Relaxed structures from a DFT study of these cases:
- rutile TiO2 with 2 Sc for Ti and 1 O vacancy in 12 formula units; lowest arrangement found, stress-free
- anatase TiO2 with 2 Sc for Ti and 1 O vacancy in 12 formula units; lowest arrangement found, stress-free
- α-PbO2-type TiO2 with 2 Sc for Ti and 1 O vacancy in 12 formula units; lowest arrangement found, stress-free

They can include metastable forms, forms that only their symmetry keeps from distorting, and reference structures, such as a clean host or a free molecule. Many lattices were held, and may come from another functional. Learned potentials proposed many of the starting structures, and made any amorphous part.

A crystal, started in the rutile structure (Sc2Ti10O23), loosely relaxed in PBEsol with the lattice free:
{"group": "Pm", "cell": {"a": 6.686, "b": 6.402, "c": 9.045, "beta": 90.27}, "sites": [["O", "1a", 0.172, 0, 0.4973], ["O", "1a", 0.2039, 0, 0.1596], ["O", "1a", 0.204, 0, 0.8377], ["O", "1a", 0.8191, 0, 0.8298], ["O", "1a", 0.826, 0, 0.1675], ["O", "1b", 0.2984, 0.5, 0.4986], ["O", "1b", 0.3135, 0.5, 0.1689], ["O", "1b", 0.3144, 0.5, 0.8311], ["O", "1b", 0.6918, 0.5, 0.8282], ["O", "1b", 0.6929, 0.5, 0.5004], ["O", "1b", 0.6951, 0.5, 0.163], ["O", "2c", 0.0016, 0.2991, 0.0103], ["O", "2c", 0.5041, 0.1916, 0.662], ["O", "2c", 0.5082, 0.1952, 0.3526], ["O", "2c", 0.5123, 0.1986, 0.9857], ["O", "2c", 0.992, 0.2894, 0.6488], ["O", "2c", 0.9939, 0.2984, 0.3334], ["Sc", "1a", 0.5193, 0, 0.1702], ["Sc", "1b", 0.0026, 0.5, 0.8302], ["Ti", "1a", 0.031, 0, 0.6881], ["Ti", "1a", 0.0333, 0, 0.3069], ["Ti", "1a", 0.446, 0, 0.502], ["Ti", "1a", 0.5233, 0, 0.8339], ["Ti", "1a", 0.9938, 0, 0.0001], ["Ti", "1b", 0.4721, 0.5, 0.3484], ["Ti", "1b", 0.4843, 0.5, 0.0045], ["Ti", "1b", 0.512, 0.5, 0.6787], ["Ti", "1b", 0.9668, 0.5, 0.1641], ["Ti", "1b", 0.9748, 0.5, 0.4958]]}

A crystal, started in the rutile structure (Sc2Ti10O23), relaxed in PBEsol with the lattice free:
{"group": "Pm", "cell": {"a": 6.684, "b": 6.395, "c": 9.048, "beta": 90.04}, "sites": [["O", "1a", 0.1855, 0, 0.8369], ["O", "1a", 0.1912, 0, 0.1687], ["O", "1a", 0.1932, 0, 0.4982], ["O", "1a", 0.796, 0, 0.1719], ["O", "1a", 0.8063, 0, 0.4952], ["O", "1a", 0.8125, 0, 0.8321], ["O", "1b", 0.3149, 0.5, 0.4959], ["O", "1b", 0.3249, 0.5, 0.8349], ["O", "1b", 0.6693, 0.5, 0.1714], ["O", "1b", 0.6989, 0.5, 0.8255], ["O", "1b", 0.7053, 0.5, 0.5041], ["O", "2c", 0.0005, 0.3038, 0.0188], ["O", "2c", 0.0047, 0.3083, 0.3282], ["O", "2c", 0.0105, 0.3015, 0.6524], ["O", "2c", 0.4902, 0.2023, 0.3314], ["O", "2c", 0.4913, 0.2101, 0.0161], ["O", "2c", 0.497, 0.2016, 0.6543], ["Sc", "1a", 0.4979, 0, 0.8344], ["Sc", "1b", 0.0155, 0.5, 0.8357], ["Ti", "1a", 0.0098, 0, 0.9908], ["Ti", "1a", 0.4623, 0, 0.4998], ["Ti", "1a", 0.4754, 0, 0.1704], ["Ti", "1a", 0.973, 0, 0.3219], ["Ti", "1a", 0.9775, 0, 0.6576], ["Ti", "1b", 0.0251, 0.5, 0.4996], ["Ti", "1b", 0.4928, 0.5, 0.6681], ["Ti", "1b", 0.5301, 0.5, 0.978], ["Ti", "1b", 0.5305, 0.5, 0.3596], ["Ti", "1b", 0.943, 0.5, 0.1704]]}

A crystal, started in the rutile structure (Sc2Ti10O23), relaxed in r2SCAN+rVV10 with the lattice free:
{"group": "Pm", "cell": {"a": 6.664, "b": 6.394, "c": 9.075, "beta": 90.07}, "sites": [["O", "1a", 0.1838, 0, 0.8363], ["O", "1a", 0.1918, 0, 0.1686], ["O", "1a", 0.1934, 0, 0.4979], ["O", "1a", 0.7963, 0, 0.1717], ["O", "1a", 0.8051, 0, 0.4948], ["O", "1a", 0.8116, 0, 0.8326], ["O", "1b", 0.3145, 0.5, 0.4967], ["O", "1b", 0.3248, 0.5, 0.8333], ["O", "1b", 0.6705, 0.5, 0.1712], ["O", "1b", 0.6988, 0.5, 0.827], ["O", "1b", 0.7055, 0.5, 0.5023], ["O", "2c", 0.0019, 0.3038, 0.0188], ["O", "2c", 0.0056, 0.3082, 0.328], ["O", "2c", 0.0092, 0.3012, 0.6523], ["O", "2c", 0.4895, 0.2026, 0.3313], ["O", "2c", 0.4897, 0.2104, 0.0161], ["O", "2c", 0.498, 0.2018, 0.6541], ["Sc", "1a", 0.4966, 0, 0.8344], ["Sc", "1b", 0.0155, 0.5, 0.8354], ["Ti", "1a", 0.0092, 0, 0.9924], ["Ti", "1a", 0.4642, 0, 0.5], ["Ti", "1a", 0.4765, 0, 0.1704], ["Ti", "1a", 0.9736, 0, 0.3236], ["Ti", "1a", 0.9779, 0, 0.6591], ["Ti", "1b", 0.0246, 0.5, 0.4997], ["Ti", "1b", 0.4947, 0.5, 0.6678], ["Ti", "1b", 0.5283, 0.5, 0.9784], ["Ti", "1b", 0.5293, 0.5, 0.3586], ["Ti", "1b", 0.9449, 0.5, 0.1702]]}

A crystal, started in the rutile structure (Sc2Ti10O23), relaxed in LDA with the lattice free:
{"group": "Pm", "cell": {"a": 6.594, "b": 6.349, "c": 8.98, "beta": 90.1}, "sites": [["O", "1a", 0.1836, 0, 0.8355], ["O", "1a", 0.1912, 0, 0.1688], ["O", "1a", 0.192, 0, 0.496], ["O", "1a", 0.7954, 0, 0.1706], ["O", "1a", 0.8032, 0, 0.4953], ["O", "1a", 0.8105, 0, 0.833], ["O", "1b", 0.3142, 0.5, 0.4949], ["O", "1b", 0.3239, 0.5, 0.8347], ["O", "1b", 0.6686, 0.5, 0.1709], ["O", "1b", 0.6995, 0.5, 0.8244], ["O", "1b", 0.7064, 0.5, 0.5049], ["O", "2c", 0.0011, 0.3038, 0.0189], ["O", "2c", 0.0044, 0.3077, 0.3283], ["O", "2c", 0.0105, 0.3009, 0.6527], ["O", "2c", 0.491, 0.2101, 0.0154], ["O", "2c", 0.4913, 0.2027, 0.331], ["O", "2c", 0.496, 0.2017, 0.6538], ["Sc", "1a", 0.4961, 0, 0.8338], ["Sc", "1b", 0.015, 0.5, 0.8358], ["Ti", "1a", 0.0102, 0, 0.9948], ["Ti", "1a", 0.4659, 0, 0.4991], ["Ti", "1a", 0.4824, 0, 0.1697], ["Ti", "1a", 0.9758, 0, 0.3255], ["Ti", "1a", 0.978, 0, 0.6612], ["Ti", "1b", 0.0224, 0.5, 0.4998], ["Ti", "1b", 0.4924, 0.5, 0.6676], ["Ti", "1b", 0.53, 0.5, 0.9777], ["Ti", "1b", 0.53, 0.5, 0.359], ["Ti", "1b", 0.9441, 0.5, 0.1704]]}

A crystal, started in the columbite structure (23 O, 2 Sc and 10 Ti atoms), loosely relaxed in PBEsol with the lattice free:
35
Lattice="4.5442 -0.041 -4.9047 4.5646 5.4774 0.0647 4.7016 -5.533 5.0042" pbc="T T T"
Ti 4.396 0.949 -3.751
Ti 6.926 3.521 -3.736
O 5.561 -0.609 -2.785
O 5.726 2.088 -2.812
O 7.859 -2.227 -2.115
O 3.498 0.649 -2.03
O 8.085 0.629 -2.037
O 7.923 3.286 -1.942
Ti 6.725 1.741 -1.377
Ti 11.516 1.714 -1.199
Ti 4.542 -1.023 -1.131
Sc 9.154 -1.001 -1.115
O 5.619 0.619 -0.37
O 5.807 -2.11 -0.341
O 1.049 0.659 -0.318
O 10.558 -2.202 -0.202
O 10.215 0.69 -0.237
O 6.078 3.197 -0.209
O 7.979 -3.388 0.397
O 3.419 2.125 0.401
O 3.552 -0.688 0.455
O 8.105 -0.566 0.612
O 12.734 -0.667 0.662
Ti 6.894 -1.818 1.328
Ti 4.663 0.889 1.29
Ti 2.2 -1.67 1.38
Ti 9.468 0.581 1.504
O 5.681 -0.627 2.056
O 5.897 2.054 2.094
O 5.87 -3.447 2.168
O 10.397 -0.759 2.208
O 7.912 -2.191 2.884
O 8.206 0.6 2.999
Ti 6.963 -3.729 3.747
Sc 9.308 -1.151 3.937

A crystal, started in the columbite structure (23 O, 2 Sc and 10 Ti atoms), loosely relaxed in PBEsol with the lattice free:
35
Lattice="4.5528 -0.0171 -4.9063 4.5737 5.4835 0.0384 4.6902 -5.5455 5.0137" pbc="T T T"
Sc 4.438 0.999 -3.706
Ti 7.011 3.561 -3.709
O 5.604 -0.574 -2.743
O 5.79 2.185 -2.729
O 7.951 -2.118 -2.026
O 8.142 0.654 -1.981
O 7.96 3.334 -2.004
O 3.462 0.611 -1.92
Ti 6.757 1.763 -1.328
Ti 11.52 1.722 -1.184
Ti 4.538 -0.968 -1.098
Ti 9.238 -1.016 -1.119
O 1.078 0.619 -0.433
O 5.755 -2.112 -0.349
O 10.448 -2.141 -0.262
O 5.642 0.63 -0.315
O 10.212 0.633 -0.316
O 6.147 3.225 -0.194
O 7.861 -3.317 0.34
O 3.385 2.106 0.401
O 3.579 -0.674 0.521
O 8.147 -0.606 0.474
O 12.724 -0.718 0.568
Ti 6.927 -1.862 1.293
Ti 4.66 0.906 1.335
Ti 2.232 -1.652 1.441
Ti 9.457 0.582 1.468
O 5.87 -3.464 2.105
O 10.392 -0.755 2.144
O 5.941 2.094 2.08
O 5.654 -0.648 2.152
O 7.921 -2.204 2.827
O 8.191 0.615 2.905
Ti 6.923 -3.781 3.745
Sc 9.352 -1.183 3.896

A crystal, started in the columbite structure (23 O, 2 Sc and 10 Ti atoms), loosely relaxed in PBEsol with the lattice free:
35
Lattice="4.6317 -0.026 -4.9953 4.5441 5.5007 -0.0519 4.5967 -5.5907 4.934" pbc="T T T"
Sc 6.876 3.66 -3.766
O 5.819 1.979 -2.93
O 3.781 0.432 -2.254
O 7.907 -2.089 -2.19
O 8.091 0.582 -2.206
O 7.927 3.295 -2.018
Ti 6.832 1.679 -1.412
Ti 9.222 -1.037 -1.286
Ti 11.382 1.749 -1.335
Ti 4.443 -0.984 -1.089
O 10.37 -2.221 -0.572
O 5.857 -2.092 -0.513
O 10.212 0.581 -0.504
O 5.624 0.596 -0.443
O 5.817 3.342 -0.436
O 1.023 0.591 -0.309
O 7.9 -3.391 0.282
O 8.148 -0.72 0.321
O 12.805 -0.704 0.279
O 7.939 1.971 0.309
O 3.474 -0.681 0.401
O 3.392 2.079 0.385
Ti 9.076 -4.551 0.995
Ti 7.042 3.285 1.055
Ti 6.837 -1.775 1.2
Ti 4.519 0.955 1.203
Ti 9.221 0.753 1.291
O 5.823 -3.413 1.869
O 5.609 -0.667 2.031
O 5.755 2.158 2.006
O 10.195 -0.617 2.129
O 7.951 -2.124 2.758
O 8.045 0.701 2.809
Sc 6.931 -3.835 3.568
Ti 9.191 -1.067 3.746

A crystal, started in the columbite structure (23 O, 2 Sc and 10 Ti atoms), loosely relaxed in PBEsol with the lattice free:
35
Lattice="4.5734 -0.0378 -4.9359 4.5532 5.4932 0.0235 4.6662 -5.5657 4.9793" pbc="T T T"
Sc 6.793 3.664 -3.706
Ti 4.84 0.568 -3.559
O 5.742 -0.778 -2.842
O 5.772 2.009 -2.823
O 3.549 0.595 -2.106
O 7.923 -2.232 -2.029
O 8.096 0.572 -2.017
O 7.848 3.256 -1.992
Ti 11.286 1.681 -1.355
Ti 6.923 1.765 -1.298
Sc 4.684 -1.138 -1.095
Ti 9.12 -1.073 -1.118
O 10.321 -2.24 -0.454
O 1.079 0.684 -0.386
O 10.208 0.545 -0.321
O 5.638 0.621 -0.281
O 5.783 3.416 -0.318
O 6.138 -2.343 -0.223
O 3.331 2.081 0.33
O 12.784 -0.569 0.42
O 8.148 -0.757 0.504
O 3.526 -0.666 0.536
O 7.938 2.045 0.458
Ti 2.428 -1.982 1.177
Ti 4.485 0.914 1.155
Ti 9.229 0.827 1.358
Ti 6.811 -1.725 1.451
O 5.984 -3.469 2.044
O 5.739 2.075 2.129
O 5.613 -0.626 2.162
O 10.16 -0.626 2.206
O 7.966 -2.161 2.922
O 8.118 0.652 2.939
Ti 7.004 -3.829 3.669
Ti 9.234 -1.012 3.817

A crystal, started in the columbite structure (23 O, 2 Sc and 10 Ti atoms), relaxed in PBEsol with the lattice free:
35
Lattice="4.5368 -0.0484 -4.8951 4.5478 5.4793 0.0643 4.7173 -5.5618 5.0074" pbc="T T T"
Ti 4.341 1.02 -3.69
Ti 6.821 3.614 -3.669
O 5.49 -0.58 -2.767
O 5.659 2.143 -2.772
O 3.409 0.71 -1.969
O 7.845 3.357 -1.962
O 7.902 -2.066 -1.892
O 8.026 0.661 -1.812
Ti 6.652 1.784 -1.305
Ti 4.5 -0.976 -1.059
Ti 11.451 1.75 -1.074
Ti 9.117 -0.921 -1.042
O 5.581 0.601 -0.394
O 5.734 -2.097 -0.268
O 0.971 0.739 -0.277
O 10.353 -2.056 -0.184
O 10.149 0.696 -0.184
O 6.004 3.216 -0.109
O 3.263 2.308 0.346
O 7.91 -3.365 0.518
O 3.495 -0.685 0.505
O 8.076 -0.579 0.617
O 12.625 -0.606 0.721
Sc 4.572 1.021 1.335
Ti 6.806 -1.779 1.404
Ti 2.184 -1.63 1.492
Ti 9.374 0.597 1.594
O 5.807 -3.413 2.178
O 6.014 2.162 2.215
O 10.301 -0.734 2.306
O 5.623 -0.626 2.251
O 7.831 -2.14 2.938
O 8.149 0.648 3.052
Ti 6.902 -3.7 3.768
Sc 9.235 -1.159 4.043

A crystal, started in the columbite structure (23 O, 2 Sc and 10 Ti atoms), loosely relaxed in r2SCAN+rVV10 with the lattice free:
35
Lattice="4.534 -0.0422 -4.9025 4.5524 5.4837 0.0642 4.7082 -5.5551 5.0164" pbc="T T T"
Ti 4.342 1.026 -3.688
Ti 6.823 3.633 -3.666
O 5.491 -0.573 -2.768
O 5.656 2.157 -2.771
O 3.404 0.71 -1.97
O 7.851 3.359 -1.973
O 7.9 -2.059 -1.897
O 8.019 0.667 -1.819
Ti 6.648 1.783 -1.302
Ti 4.491 -0.97 -1.063
Ti 11.448 1.764 -1.072
Ti 9.114 -0.912 -1.043
O 5.583 0.601 -0.392
O 5.723 -2.095 -0.268
O 0.976 0.735 -0.272
O 10.344 -2.051 -0.184
O 10.145 0.701 -0.185
O 6.006 3.218 -0.108
O 3.268 2.32 0.342
O 7.904 -3.354 0.52
O 3.49 -0.676 0.504
O 8.066 -0.561 0.616
O 12.616 -0.588 0.72
Sc 4.573 1.034 1.338
Ti 6.803 -1.767 1.406
Ti 2.186 -1.627 1.492
Ti 9.365 0.623 1.593
O 5.791 -3.402 2.188
O 6.018 2.171 2.22
O 10.295 -0.709 2.305
O 5.623 -0.617 2.256
O 7.827 -2.138 2.935
O 8.142 0.651 3.061
Ti 6.888 -3.689 3.785
Sc 9.225 -1.148 4.042

A crystal, started in the columbite structure (23 O, 2 Sc and 10 Ti atoms), loosely relaxed in LDA with the lattice free:
35
Lattice="4.501 -0.0468 -4.8576 4.5159 5.4243 0.0662 4.6735 -5.495 4.9642" pbc="T T T"
Ti 4.31 1.01 -3.652
Ti 6.763 3.581 -3.637
O 5.441 -0.562 -2.749
O 5.616 2.126 -2.747
O 7.789 3.32 -1.95
O 7.841 -2.045 -1.883
O 3.386 0.694 -1.948
O 7.966 0.651 -1.804
Ti 6.608 1.774 -1.291
Ti 4.457 -0.952 -1.06
Ti 11.357 1.742 -1.059
Ti 9.045 -0.896 -1.042
O 5.541 0.594 -0.392
O 5.692 -2.075 -0.276
O 0.964 0.725 -0.272
O 10.27 -2.04 -0.191
O 10.066 0.692 -0.181
O 5.966 3.186 -0.106
O 3.253 2.296 0.333
O 7.841 -3.311 0.511
O 3.469 -0.668 0.501
O 8.007 -0.556 0.607
O 12.512 -0.579 0.715
Sc 4.54 1.021 1.321
Ti 6.748 -1.756 1.377
Ti 2.171 -1.606 1.482
Ti 9.287 0.599 1.586
O 5.751 -3.366 2.156
O 5.578 -0.608 2.23
O 5.965 2.147 2.198
O 10.217 -0.721 2.294
O 7.767 -2.113 2.906
O 8.083 0.635 3.04
Ti 6.832 -3.646 3.74
Sc 9.148 -1.144 4.016
